Relaxed crystal structures

HfTiSe4 (P2/m), relaxed in optB86b-vdW:
{"group": "P2/m", "cell": {"a": 6.089, "b": 3.631, "c": 6.293, "beta": 90.05}, "sites": [["Hf", "1a", 0, 0, 0], ["Ti", "1f", 0, 0.5, 0.5], ["Se", "2m", 0.2531, 0, 0.3431], ["Se", "2n", 0.2608, 0.5, 0.824]]}

ZrTiSe4 (P2/m), relaxed in optB86b-vdW:
{"group": "P2/m", "cell": {"a": 6.321, "b": 3.644, "c": 6.066, "beta": 90.07}, "sites": [["Zr", "1a", 0, 0, 0], ["Ti", "1e", 0.5, 0.5, 0], ["Se", "2m", 0.3455, 0, 0.2544], ["Se", "2n", 0.1786, 0.5, 0.7366]]}

ZrTiTe4 (P2/m), relaxed in optB86b-vdW:
{"group": "P2/m", "cell": {"a": 6.666, "b": 3.837, "c": 6.596, "beta": 90.03}, "sites": [["Zr", "1a", 0, 0, 0], ["Ti", "1e", 0.5, 0.5, 0], ["Te", "2m", 0.3436, 0, 0.2629], ["Te", "2n", 0.1767, 0.5, 0.7272]]}

SbTeSe4 (P2/m), relaxed in optB86b-vdW:
{"group": "P2/m", "cell": {"a": 6.801, "b": 3.881, "c": 6.549, "beta": 111.34}, "sites": [["Sb", "1a", 0, 0, 0], ["Te", "1e", 0.5, 0.5, 0], ["Se", "2m", 0.2337, 0, 0.7202], ["Se", "2n", 0.2653, 0.5, 0.2794]]}

TiSe2 (P-3m1), relaxed in optB86b-vdW:
{"group": "P-3m1", "cell": {"a": 3.514, "c": 6.025}, "sites": [["Ti", "1a", 0, 0, 0], ["Se", "2d", "1/3", "2/3", 0.2573]]}

ScTiSe4 (P2/m), relaxed in optB86b-vdW:
{"group": "P2/m", "cell": {"a": 6.341, "b": 3.621, "c": 5.932, "beta": 90.49}, "sites": [["Sc", "1a", 0, 0, 0], ["Ti", "1e", 0.5, 0.5, 0], ["Se", "2m", 0.3468, 0, 0.2576], ["Se", "2n", 0.1802, 0.5, 0.7363]]}
